Relaxed point defects in RbDyTe2 (R-3m)

Each is one defect in a periodic cell, named by the atoms that it adds and removes. Nearby atoms may have rearranged, and its site needn't be the most stable one. Unless it was free, the lattice is the bulk crystal's, which may come from another functional.

Te in place of one Dy atom (Dy11Rb12Te25, charge -2, atomic moments summing to 0.6 μB), relaxed in r2SCAN:
48
Lattice="-9.0182 2.6033 -8.4998 -2.2546 -9.1117 -8.4998 -11.2728 1.3017 8.4998" pbc="T T T"
Dy -11.228 -3.862 -12.746
Te -8.999 -2.53 -11.085
Te -11.275 -6.476 -11.018
Te -6.877 -6.436 -10.984
Te -13.42 -2.552 -11.016
Rb -18.001 -5.169 -8.516
Rb -4.548 -5.193 -8.455
Rb -15.678 -1.262 -8.485
Rb -11.202 -1.189 -8.499
Rb -9.075 -5.166 -8.401
Rb -13.479 -5.144 -8.435
Rb -6.79 -1.446 -8.398
Te -8.657 -7.904 -6.003
Te -20.29 -3.899 -5.961
Te -11.241 -3.72 -6.004
Te -4.468 -7.789 -5.911
Te -15.811 -3.865 -5.935
Te -6.709 -3.908 -5.877
Te -13.502 0.002 -5.905
Te -9.003 0.037 -5.908
Te -11.593 -7.628 -5.172
Dy -13.468 -2.678 -4.252
Dy -18.079 -2.571 -4.264
Dy -9.044 -2.675 -4.217
Dy -4.443 -2.556 -4.236
Dy -15.783 1.309 -4.242
Dy -11.262 1.32 -4.233
Dy -6.785 1.308 -4.231
Dy -6.727 -6.451 -4.108
Dy -15.863 -6.355 -4.1
Te -15.823 -1.338 -2.617
Te -2.169 -1.258 -2.571
Te -13.658 -5.146 -2.493
Te -8.88 -5.148 -2.481
Te -11.255 -1.28 -2.523
Te -6.719 -1.266 -2.542
Te -13.488 2.598 -2.497
Te -17.944 2.337 -2.321
Rb -13.738 -0.156 -0.191
Rb -11.271 -3.952 -0.075
Rb -4.366 -0.05 -0.05
Rb -13.464 -7.773 -0.034
Rb -9.008 0.016 0.014
Te -11.963 1.267 2.307
Te -8.991 -2.639 2.486
Te -13.485 -2.589 2.554
Te -15.826 1.332 2.572
Dy -11.094 -1.112 4.143

Rb in place of one Te atom (Dy12Rb13Te23, charge +1), relaxed in r2SCAN:
48
Lattice="-9.0182 2.6033 -8.4998 -2.2546 -9.1117 -8.4998 -11.2728 1.3017 8.4998" pbc="T T T"
Rb -11.271 -6.508 -16.993
Dy -11.253 -3.473 -13.036
Te -13.443 -2.649 -11.075
Te -6.829 -6.558 -11.041
Rb -11.344 -6.494 -11.014
Te -9.1 -2.636 -11.046
Rb -18.049 -5.177 -8.516
Rb -4.514 -5.236 -8.501
Rb -11.252 -1.279 -8.488
Rb -6.79 -1.297 -8.5
Rb -13.732 -5.087 -8.334
Rb -8.839 -5.106 -8.345
Te -13.76 -0.135 -6.106
Te -9.008 -7.827 -5.984
Te -11.277 -3.892 -5.987
Te -20.373 -3.956 -5.863
Te -15.858 -3.896 -5.896
Te -6.707 -3.875 -5.923
Te -4.391 -7.874 -5.817
Te -9.012 0.126 -5.813
Dy -11.66 1.071 -4.542
Dy -6.392 1.103 -4.513
Dy -11.261 -6.503 -4.275
Dy -6.763 -6.499 -4.265
Dy -9.01 -2.614 -4.263
Dy -15.724 -6.507 -4.225
Dy -13.564 -2.66 -4.226
Dy -18.071 -2.621 -4.173
Dy -4.468 -2.58 -4.198
Dy -15.847 1.297 -4.228
Te -9.007 -5.204 -2.581
Te -11.24 -1.268 -2.614
Te -6.762 -1.223 -2.575
Te -13.474 2.612 -2.616
Te -13.503 -5.208 -2.515
Te -15.8 -1.313 -2.511
Te -2.226 -1.284 -2.529
Te -18.027 2.622 -2.516
Rb -13.423 0.065 -0.174
Rb -6.849 -3.959 -0.104
Rb -11.246 -3.932 -0.018
Rb -4.481 0.005 0.009
Rb -9.016 -0.227 0.151
Te -13.492 -2.373 2.379
Te -15.575 1.219 2.391
Te -11.249 1.316 2.54
Te -9.05 -2.668 2.598
Dy -11.242 -1.249 4.273

Rb in place of one Te atom (Dy12Rb13Te23, charge +3), relaxed in r2SCAN:
48
Lattice="-9.0182 2.6033 -8.4998 -2.2546 -9.1117 -8.4998 -11.2728 1.3017 8.4998" pbc="T T T"
Dy -11.249 -3.417 -13.088
Rb -11.322 -6.405 -11.105
Te -13.41 -2.659 -11.07
Te -6.881 -6.568 -11.02
Te -9.147 -2.658 -11.035
Rb -22.531 -5.196 -8.479
Rb -18.044 -5.173 -8.503
Rb -4.513 -5.226 -8.491
Rb -11.252 -1.252 -8.458
Rb -6.797 -1.282 -8.488
Rb -13.734 -5.064 -8.301
Rb -8.838 -5.097 -8.293
Te -13.788 -0.146 -6.099
Te -8.995 -7.823 -5.94
Te -15.875 -3.898 -5.861
Te -11.281 -3.869 -5.94
Te -6.687 -3.851 -5.878
Te -4.384 -7.86 -5.807
Te -20.394 -3.953 -5.801
Te -9.01 0.148 -5.788
Dy -11.689 1.065 -4.577
Dy -6.366 1.103 -4.542
Dy -11.242 -6.483 -4.258
Dy -6.741 -6.496 -4.255
Dy -15.705 -6.5 -4.191
Dy -13.594 -2.659 -4.201
Dy -18.086 -2.619 -4.153
Dy -9.006 -2.583 -4.247
Dy -4.473 -2.572 -4.163
Dy -15.868 1.284 -4.209
Te -8.999 -5.194 -2.58
Te -11.244 -1.197 -2.599
Te -6.758 -1.181 -2.559
Te -13.417 2.597 -2.602
Te -13.501 -5.199 -2.514
Te -15.814 -1.306 -2.505
Te -2.23 -1.273 -2.501
Te -18.019 2.631 -2.517
Rb -13.446 0.078 -0.168
Rb -6.856 -3.959 -0.097
Rb -11.253 -3.908 -0.01
Rb -4.462 0.005 0.038
Rb -9.007 -0.211 0.18
Te -13.498 -2.305 2.394
Te -15.55 1.207 2.418
Te -9.068 -2.664 2.633
Te -11.244 1.333 2.553
Dy -11.235 -1.214 4.305

Rb in place of one Te atom (Dy12Rb13Te23, charge +2, atomic moments summing to 0.6 μB), relaxed in r2SCAN:
48
Lattice="-9.0182 2.6033 -8.4998 -2.2546 -9.1117 -8.4998 -11.2728 1.3017 8.4998" pbc="T T T"
Dy -11.251 -3.467 -13.052
Te -13.437 -2.658 -11.083
Te -6.846 -6.567 -11.044
Rb -11.335 -6.495 -11.044
Te -9.113 -2.647 -11.047
Rb -22.537 -5.205 -8.495
Rb -18.049 -5.177 -8.518
Rb -4.511 -5.236 -8.504
Rb -11.252 -1.274 -8.483
Rb -6.79 -1.294 -8.503
Rb -13.73 -5.082 -8.332
Rb -8.84 -5.107 -8.334
Te -13.767 -0.14 -6.106
Te -9.003 -7.831 -5.972
Te -11.28 -3.885 -5.971
Te -15.862 -3.901 -5.888
Te -6.698 -3.869 -5.911
Te -4.393 -7.871 -5.812
Te -20.379 -3.958 -5.836
Te -9.014 0.126 -5.813
Dy -11.666 1.069 -4.558
Dy -6.387 1.101 -4.533
Dy -11.251 -6.497 -4.276
Dy -6.759 -6.503 -4.267
Dy -9.009 -2.606 -4.265
Dy -15.715 -6.507 -4.219
Dy -13.575 -2.66 -4.224
Dy -18.074 -2.623 -4.173
Dy -4.474 -2.584 -4.189
Dy -15.852 1.289 -4.226
Te -9.006 -5.201 -2.585
Te -11.243 -1.247 -2.613
Te -6.762 -1.211 -2.579
Te -13.457 2.6 -2.614
Te -13.503 -5.208 -2.528
Te -15.804 -1.314 -2.521
Te -2.229 -1.286 -2.531
Te -18.025 2.621 -2.531
Rb -13.431 0.06 -0.173
Rb -6.85 -3.959 -0.106
Rb -11.251 -3.931 -0.02
Rb -4.476 0.002 0.015
Rb -9.011 -0.229 0.155
Te -13.498 -2.358 2.389
Te -15.563 1.208 2.401
Te -11.243 1.319 2.538
Te -9.056 -2.669 2.607
Dy -11.238 -1.243 4.278

Rb in place of one Dy atom (Dy11Rb13Te24, charge -2), relaxed in r2SCAN:
48
Lattice="-9.0182 2.6033 -8.4998 -2.2546 -9.1117 -8.4998 -11.2728 1.3017 8.4998" pbc="T T T"
Dy -11.264 -3.915 -12.755
Te -6.802 -6.495 -11.064
Te -13.471 -2.604 -11.051
Te -9.025 -2.649 -11.065
Te -11.276 -6.512 -11.032
Rb -18.058 -5.206 -8.564
Rb -11.23 -1.186 -8.558
Rb -13.5 -5.209 -8.442
Rb -9.061 -5.235 -8.438
Rb -4.63 -5.187 -8.45
Rb -6.804 -1.422 -8.448
Rb -15.645 -1.226 -8.448
Te -8.757 -7.939 -6.068
Te -11.252 -3.62 -6.07
Te -20.288 -3.903 -5.982
Te -15.799 -3.897 -5.979
Te -4.464 -7.824 -5.938
Te -6.772 -3.912 -5.908
Te -13.501 0.013 -5.908
Te -9.005 0.044 -5.938
Dy -15.769 -6.499 -4.282
Rb -11.269 -6.511 -4.253
Dy -18.05 -2.614 -4.268
Dy -13.512 -2.625 -4.253
Dy -4.504 -2.604 -4.253
Dy -15.789 1.322 -4.252
Dy -6.765 1.313 -4.253
Dy -6.776 -6.524 -4.223
Dy -9.038 -2.608 -4.224
Dy -11.26 1.307 -4.24
Te -15.807 -1.319 -2.601
Te -6.735 -1.256 -2.551
Te -2.24 -1.297 -2.592
Te -11.271 -1.279 -2.522
Te -13.503 2.592 -2.52
Te -13.785 -5.081 -2.442
Te -8.761 -5.061 -2.415
Te -18.053 2.311 -2.438
Rb -13.481 -7.786 -0.066
Rb -11.281 -3.928 -0.06
Rb -13.66 -0.077 -0.059
Rb -4.385 -0.023 -0.058
Rb -9.003 0.02 0.055
Te -11.525 1.153 2.409
Te -13.554 -2.652 2.54
Te -9.015 -2.626 2.521
Te -15.836 1.299 2.542
Dy -11.253 -1.301 4.219

Dy in place of one Te atom (Dy13Rb12Te23, charge +1, atomic moments summing to 1.8 μB), loosely relaxed in r2SCAN:
48
Lattice="-9.0182 2.6033 -8.4998 -2.2546 -9.1117 -8.4998 -11.2728 1.3017 8.4998" pbc="T T T"
Rb -11.272 -6.51 -16.951
Te -13.383 -5.282 -14.199
Dy -11.292 -3.374 -12.837
Dy -11.201 -6.468 -12
Te -6.715 -6.538 -11
Te -13.542 -2.54 -11.03
Te -9.019 -2.546 -11
Rb -18.111 -5.168 -8.456
Rb -13.546 -5.185 -8.498
Rb -9.006 -5.2 -8.468
Rb -4.487 -5.229 -8.451
Rb -11.245 -1.254 -8.439
Rb -6.77 -1.27 -8.449
Te -13.753 -0.131 -6.075
Te -8.996 -7.826 -5.942
Te -15.844 -3.927 -5.927
Te -11.277 -3.878 -5.943
Te -6.757 -3.901 -5.939
Te -20.424 -3.979 -5.705
Te -9.01 0.16 -5.697
Dy -11.248 -6.495 -4.268
Dy -6.312 1.019 -4.338
Dy -11.703 1.052 -4.333
Dy -15.7 -6.519 -4.244
Dy -6.77 -6.508 -4.234
Dy -13.593 -2.674 -4.242
Dy -18.068 -2.621 -4.191
Dy -9.02 -2.611 -4.235
Dy -4.486 -2.591 -4.241
Dy -15.873 1.282 -4.242
Te -9.026 -5.214 -2.554
Te -13.507 -5.223 -2.533
Te -11.297 -1.383 -2.546
Te -15.807 -1.315 -2.528
Te -6.714 -1.346 -2.529
Te -2.241 -1.293 -2.539
Te -18.041 2.627 -2.535
Te -13.608 2.62 -2.545
Rb -13.417 0.061 -0.145
Rb -11.276 -3.991 0.045
Rb -6.891 -3.979 -0.026
Rb -9.007 -0.026 -0.002
Rb -4.453 0.004 0.061
Te -13.48 -2.355 2.381
Te -15.541 1.216 2.383
Te -11.222 1.331 2.534
Te -9.069 -2.644 2.577
Dy -11.243 -1.226 4.256

Dy in place of one Te atom (Dy13Rb12Te23, charge +3, atomic moments summing to 1.3 μB), relaxed in r2SCAN:
48
Lattice="-9.0182 2.6033 -8.4998 -2.2546 -9.1117 -8.4998 -11.2728 1.3017 8.4998" pbc="T T T"
Dy -10.848 -3.095 -12.852
Dy -12.16 -5.969 -12.345
Te -13.312 -2.893 -11.18
Te -6.694 -6.507 -10.927
Te -8.825 -2.389 -10.893
Rb -15.875 -1.496 -8.587
Rb -18.004 -5.235 -8.476
Rb -9.028 -5.208 -8.513
Rb -11.237 -1.285 -8.45
Rb -8.988 2.524 -8.473
Rb -13.538 -5.12 -8.336
Te -4.569 -7.778 -6.189
Te -13.822 -0.271 -6.131
Te -9.021 -7.85 -5.985
Te -15.9 -3.979 -5.896
Te -11.241 -3.867 -5.926
Te -6.754 -3.844 -5.937
Te -20.533 -3.99 -5.563
Te -9.071 0.25 -5.57
Dy -6.768 -6.505 -4.419
Dy -11.761 0.577 -4.354
Dy -11.223 -6.49 -4.268
Dy -15.84 1.271 -4.314
Dy -15.735 -6.548 -4.159
Dy -13.638 -2.824 -4.213
Dy -9.007 -2.677 -4.168
Dy -4.475 -2.594 -4.245
Dy -17.99 -2.593 -4.115
Dy -6.521 1.16 -4.057
Te -13.18 2.62 -2.691
Te -8.953 -5.297 -2.58
Te -13.495 -5.306 -2.493
Te -6.718 -1.424 -2.479
Te -2.23 -1.36 -2.528
Te -15.74 -1.253 -2.532
Te -17.902 2.655 -2.52
Te -11.354 -1.576 -2.424
Rb -13.489 0.206 -0.1
Rb -15.705 -3.778 0
Rb -4.54 -0.097 -0.004
Rb -9.052 -0.043 -0.032
Rb -11.259 -4.119 0.1
Rb -17.969 0.108 0.13
Te -13.433 -2.198 2.367
Te -11.233 1.387 2.547
Te -9.056 -2.661 2.573
Te -15.743 1.315 2.612
Dy -11.124 -1.089 4.277

Dy in place of one Te atom (Dy13Rb12Te23, charge +5), loosely relaxed in r2SCAN:
48
Lattice="-9.0182 2.6033 -8.4998 -2.2546 -9.1117 -8.4998 -11.2728 1.3017 8.4998" pbc="T T T"
Dy -11.116 -3.119 -12.93
Dy -11.498 -6.386 -12.65
Te -13.401 -2.752 -11.09
Te -9.019 -2.524 -10.963
Te -6.75 -6.52 -10.942
Rb -18.006 -5.231 -8.467
Rb -11.291 -1.28 -8.468
Rb -8.932 -5.13 -8.376
Rb -6.727 -1.268 -8.432
Rb -13.637 -5.1 -8.336
Te -13.896 -0.23 -6.135
Te -4.417 -7.857 -5.862
Te -8.99 -7.826 -5.946
Te -15.9 -3.939 -5.854
Te -11.264 -3.852 -5.925
Te -6.733 -3.859 -5.866
Te -20.476 -4.01 -5.554
Te -9.018 0.221 -5.575
Dy -11.93 0.856 -4.491
Dy -11.255 -6.49 -4.27
Dy -6.846 -6.47 -4.252
Dy -6.182 0.997 -4.26
Dy -15.661 -6.514 -4.156
Dy -13.615 -2.748 -4.204
Dy -9.038 -2.716 -4.161
Dy -15.911 1.303 -4.235
Dy -4.489 -2.6 -4.148
Dy -17.959 -2.538 -4.065
Te -11.297 -1.303 -2.569
Te -13.392 2.617 -2.624
Te -9.034 -5.255 -2.524
Te -13.479 -5.231 -2.478
Te -15.746 -1.263 -2.484
Te -6.764 -1.312 -2.489
Te -2.243 -1.299 -2.494
Te -17.983 2.661 -2.487
Rb -6.902 -4.057 -0.081
Rb -13.409 0.156 -0.147
Rb -11.27 -3.912 0.033
Rb -15.738 -3.839 0.043
Rb -4.508 -0.039 0.032
Rb -20.266 3.884 -0.018
Rb -9.024 -0.138 0.122
Te -13.481 -2.196 2.392
Te -15.548 1.198 2.476
Te -9.084 -2.666 2.62
Te -11.232 1.362 2.556
Dy -11.18 -1.133 4.325

Dy in place of one Te atom (Dy13Rb12Te23, charge -1), relaxed in r2SCAN:
48
Lattice="-9.0182 2.6033 -8.4998 -2.2546 -9.1117 -8.4998 -11.2728 1.3017 8.4998" pbc="T T T"
Rb -11.269 -6.505 -16.96
Te -13.369 -5.26 -14.223
Dy -11.353 -3.363 -12.768
Dy -11.049 -6.38 -12.149
Te -6.727 -6.526 -10.985
Te -9.013 -2.56 -10.985
Te -13.607 -2.505 -10.964
Rb -18.1 -5.171 -8.455
Rb -13.542 -5.187 -8.535
Rb -8.998 -5.196 -8.457
Rb -15.906 -1.376 -8.496
Rb -4.491 -5.223 -8.444
Rb -11.254 -1.259 -8.444
Rb -6.77 -1.278 -8.442
Te -13.715 -0.106 -6.024
Te -9.007 -7.823 -5.947
Te -15.83 -3.926 -5.929
Te -11.278 -3.891 -5.949
Te -6.784 -3.918 -5.945
Te -20.37 -3.956 -5.776
Te -8.985 0.165 -5.73
Dy -15.756 -6.536 -4.257
Dy -11.258 -6.499 -4.258
Dy -6.335 0.957 -4.268
Dy -11.637 1.087 -4.321
Dy -6.739 -6.507 -4.218
Dy -13.586 -2.683 -4.239
Dy -18.085 -2.632 -4.214
Dy -9.003 -2.582 -4.221
Dy -4.472 -2.583 -4.249
Dy -15.879 1.292 -4.239
Te -13.521 -5.231 -2.53
Te -9.026 -5.211 -2.546
Te -11.307 -1.378 -2.548
Te -6.716 -1.423 -2.462
Te -15.814 -1.319 -2.531
Te -2.233 -1.288 -2.523
Te -18.055 2.621 -2.532
Te -13.606 2.608 -2.548
Rb -13.442 0.046 -0.133
Rb -11.274 -3.982 0.044
Rb -9.008 -0.024 -0.039
Rb -4.461 -0.003 0.056
Te -13.493 -2.384 2.355
Te -15.574 1.221 2.354
Te -11.239 1.322 2.531
Te -9.06 -2.633 2.576
Dy -11.285 -1.262 4.244

Dy in place of one Te atom (Dy13Rb12Te23, charge -3), loosely relaxed in r2SCAN:
48
Lattice="-9.0182 2.6033 -8.4998 -2.2546 -9.1117 -8.4998 -11.2728 1.3017 8.4998" pbc="T T T"
Dy -11.296 -3.997 -12.809
Te -6.798 -6.523 -11.011
Te -13.475 -2.667 -11.015
Te -9.057 -2.638 -11.022
Rb -17.964 -5.223 -8.52
Rb -9.092 -5.246 -8.513
Rb -11.262 -1.318 -8.52
Rb -13.61 -4.968 -8.159
Te -4.517 -7.674 -6.198
Te -8.904 -0.062 -6.162
Te -13.66 -0.084 -6.141
Te -20.264 -3.898 -6.002
Te -6.75 -3.898 -5.967
Te -8.965 -7.781 -5.918
Te -15.829 -3.86 -5.858
Te -11.22 -3.869 -5.895
Dy -11.296 1.305 -4.818
Dy -6.659 -6.501 -4.286
Dy -8.957 -2.521 -4.271
Dy -6.832 1.33 -4.293
Dy -15.804 -6.496 -4.223
Dy -11.251 -6.498 -4.218
Dy -18.077 -2.627 -4.183
Dy -4.501 -2.623 -4.242
Dy -13.443 -2.504 -4.224
Dy -15.662 1.328 -4.245
Te -8.965 -5.178 -2.563
Te -11.158 -1.012 -2.587
Te -13.244 2.569 -2.591
Te -13.488 -5.145 -2.54
Te -15.714 -1.252 -2.546
Te -6.765 -1.253 -2.535
Te -2.241 -1.301 -2.538
Te -17.965 2.604 -2.55
Dy -10.098 2.026 -2.203
Rb -13.466 -7.777 -0.066
Rb -15.785 -3.806 -0.078
Rb -17.963 -0.047 -0.065
Rb -6.833 -3.954 -0.047
Rb -11.246 -3.84 -0.026
Rb -4.519 0.005 -0.03
Rb -13.499 0.008 0.051
Rb -8.857 -0.158 0.264
Te -13.519 -2.631 2.538
Te -9.002 -2.664 2.619
Te -15.792 1.307 2.551
Te -11.257 1.306 2.565
Dy -11.271 -1.336 4.268

Dy in place of one Te atom (Dy13Rb12Te23, charge +2, atomic moments summing to 1 μB), relaxed in r2SCAN:
48
Lattice="-9.0182 2.6033 -8.4998 -2.2546 -9.1117 -8.4998 -11.2728 1.3017 8.4998" pbc="T T T"
Rb -11.27 -6.51 -16.971
Te -13.373 -5.288 -14.196
Dy -11.179 -3.386 -12.832
Dy -11.454 -6.603 -12.018
Te -6.673 -6.521 -10.984
Te -13.49 -2.595 -11.045
Te -8.982 -2.518 -10.988
Rb -18.096 -5.18 -8.456
Rb -13.571 -5.168 -8.457
Rb -9.03 -5.214 -8.512
Rb -11.236 -1.262 -8.457
Rb -4.469 -5.201 -8.444
Rb -6.74 -1.267 -8.441
Te -13.811 -0.167 -6.112
Te -8.981 -7.819 -5.947
Te -15.849 -3.932 -5.93
Te -11.263 -3.872 -5.947
Te -6.749 -3.898 -5.927
Te -20.447 -3.992 -5.692
Te -9.012 0.174 -5.69
Dy -11.807 0.989 -4.426
Dy -11.24 -6.491 -4.279
Dy -6.276 1.123 -4.323
Dy -15.673 -6.518 -4.226
Dy -6.781 -6.495 -4.232
Dy -13.593 -2.701 -4.24
Dy -18.036 -2.604 -4.176
Dy -9.015 -2.627 -4.23
Dy -4.494 -2.593 -4.213
Dy -15.894 1.292 -4.241
Te -9.028 -5.215 -2.554
Te -11.301 -1.343 -2.575
Te -13.57 2.599 -2.577
Te -13.486 -5.223 -2.522
Te -15.784 -1.302 -2.53
Te -6.735 -1.278 -2.537
Te -2.24 -1.295 -2.529
Te -18.027 2.644 -2.524
Rb -6.888 -3.982 -0.077
Rb -13.419 0.065 -0.127
Rb -11.276 -3.973 0.044
Rb -9.008 -0.056 0.037
Rb -4.455 0.01 0.044
Te -13.488 -2.364 2.429
Te -15.562 1.217 2.432
Te -11.219 1.334 2.535
Te -9.072 -2.646 2.571
Dy -11.225 -1.201 4.273

Dy in place of one Te atom (Dy13Rb12Te23, charge +4, atomic moments summing to 0.8 μB), relaxed in r2SCAN:
48
Lattice="-9.0182 2.6033 -8.4998 -2.2546 -9.1117 -8.4998 -11.2728 1.3017 8.4998" pbc="T T T"
Te -9.338 -5.324 -13.915
Dy -10.8 -3.021 -12.805
Dy -12.343 -5.859 -12.588
Te -13.303 -2.925 -11.209
Te -6.715 -6.543 -10.899
Te -8.805 -2.37 -10.822
Rb -15.896 -1.483 -8.593
Rb -17.957 -5.238 -8.501
Rb -8.996 2.523 -8.462
Rb -8.922 -5.144 -8.416
Rb -11.262 -1.276 -8.439
Rb -13.589 -5.052 -8.285
Te -4.69 -7.651 -6.362
Te -13.849 -0.294 -6.138
Te -9.039 -7.86 -5.983
Te -15.938 -3.979 -5.855
Te -11.245 -3.841 -5.91
Te -6.742 -3.79 -5.917
Te -9.077 0.346 -5.44
Dy -6.809 -6.465 -4.445
Dy -11.223 -6.48 -4.259
Dy -11.805 0.499 -4.324
Dy -15.865 1.256 -4.333
Dy -13.658 -2.832 -4.198
Dy -4.441 -2.608 -4.232
Dy -6.359 1.081 -4.164
Dy -15.701 -6.542 -4.127
Dy -9.016 -2.677 -4.144
Dy -17.989 -2.595 -4.045
Te -13.073 2.656 -2.726
Te -8.956 -5.289 -2.572
Te -13.487 -5.304 -2.468
Te -6.724 -1.391 -2.495
Te -2.222 -1.359 -2.505
Te -15.731 -1.218 -2.521
Te -17.88 2.671 -2.51
Te -11.355 -1.616 -2.38
Rb -13.458 0.225 -0.129
Rb -15.683 -3.674 -0.031
Rb -4.584 -0.161 -0.012
Rb -11.274 -4.167 0.133
Rb -9.072 -0.173 0.06
Rb -17.943 0.141 0.139
Te -13.404 -2.168 2.373
Te -9.086 -2.698 2.612
Te -15.637 1.275 2.558
Te -11.225 1.405 2.556
Dy -11.115 -1.06 4.311

Dy in place of one Te atom (Dy13Rb12Te23, charge -2, atomic moments summing to 2.1 μB), relaxed in r2SCAN:
48
Lattice="-9.0182 2.6033 -8.4998 -2.2546 -9.1117 -8.4998 -11.2728 1.3017 8.4998" pbc="T T T"
Dy -11.302 -4.068 -12.733
Te -6.785 -6.512 -11.027
Te -13.513 -2.622 -11.043
Te -9.031 -2.623 -11.027
Rb -17.972 -5.231 -8.512
Rb -9.051 -5.221 -8.504
Rb -11.268 -1.339 -8.546
Rb -13.615 -4.96 -8.232
Te -4.544 -7.674 -6.168
Te -8.918 -0.098 -6.161
Te -13.688 -0.095 -6.133
Te -20.245 -3.883 -5.954
Te -6.745 -3.895 -5.972
Te -8.966 -7.794 -5.901
Te -15.81 -3.864 -5.861
Te -11.233 -3.867 -5.899
Dy -11.291 1.292 -4.85
Dy -6.68 -6.481 -4.284
Dy -4.495 -2.596 -4.257
Dy -8.952 -2.545 -4.28
Dy -15.818 -6.499 -4.227
Dy -11.256 -6.499 -4.238
Dy -18.058 -2.617 -4.183
Dy -13.457 -2.526 -4.228
Dy -15.681 1.323 -4.234
Dy -6.916 1.355 -4.229
Te -13.496 -5.158 -2.552
Te -8.993 -5.193 -2.579
Te -11.141 -1.027 -2.611
Te -17.978 2.607 -2.554
Te -13.228 2.583 -2.612
Te -15.7 -1.253 -2.543
Te -6.77 -1.282 -2.542
Te -2.24 -1.295 -2.533
Dy -9.903 2.114 -2.28
Rb -6.864 -3.961 -0.052
Rb -15.773 -3.812 -0.059
Rb -17.951 -0.035 -0.057
Rb -13.467 -7.778 -0.035
Rb -11.257 -3.84 -0.014
Rb -4.538 0.019 -0.044
Rb -13.492 0.015 0.058
Rb -8.846 -0.201 0.261
Te -8.997 -2.653 2.638
Te -13.518 -2.641 2.569
Te -15.803 1.323 2.564
Te -11.261 1.308 2.57
Dy -11.28 -1.34 4.272

Dy in place of one Rb atom (Dy13Rb11Te24, charge +2), relaxed in r2SCAN:
48
Lattice="-9.0182 2.6033 -8.4998 -2.2546 -9.1117 -8.4998 -11.2728 1.3017 8.4998" pbc="T T T"
Dy -11.263 -3.91 -12.871
Te -11.275 -6.512 -11.196
Te -6.845 -6.476 -11.108
Te -13.524 -2.672 -11.14
Te -9.032 -2.69 -11.108
Rb -13.495 -5.266 -8.5
Rb -17.858 -5.217 -8.5
Rb -9.081 -5.245 -8.497
Rb -4.564 -5.114 -8.5
Rb -11.354 -1.463 -8.504
Rb -6.71 -1.395 -8.501
Te -4.359 -7.905 -6.292
Te -20.437 -3.993 -6.298
Te -9.024 0.173 -6.289
Te -6.768 -3.906 -5.959
Te -9.095 -7.83 -5.864
Te -11.331 -3.968 -5.866
Te -15.723 -3.941 -5.862
Te -13.578 -0.029 -5.937
Dy -11.25 1.314 -4.384
Dy -6.761 1.307 -4.37
Dy -6.796 -6.504 -4.299
Dy -18.006 -2.585 -4.275
Dy -9.033 -2.63 -4.301
Dy -13.514 -2.569 -4.205
Dy -4.549 -2.629 -4.232
Dy -15.75 1.293 -4.205
Dy -15.787 -6.517 -4.133
Dy -11.295 -6.524 -4.118
Te -8.969 -5.177 -2.571
Te -6.822 -1.27 -2.636
Te -11.218 -1.243 -2.632
Te -13.452 2.622 -2.638
Te -15.782 -1.304 -2.546
Te -13.523 -5.384 -2.209
Te -2.107 -1.216 -2.199
Te -18.186 2.695 -2.21
Rb -6.764 -3.906 -0.002
Rb -11.188 -3.745 0.003
Rb -13.466 0.033 -0.006
Rb -4.691 0.008 -0.003
Rb -9.054 0.055 -0.004
Te -13.513 -2.518 2.61
Te -9.022 -2.537 2.636
Te -15.701 1.264 2.607
Te -11.273 1.301 2.696
Dy -11.28 -1.301 4.369
Dy -11.278 1.301 8.481
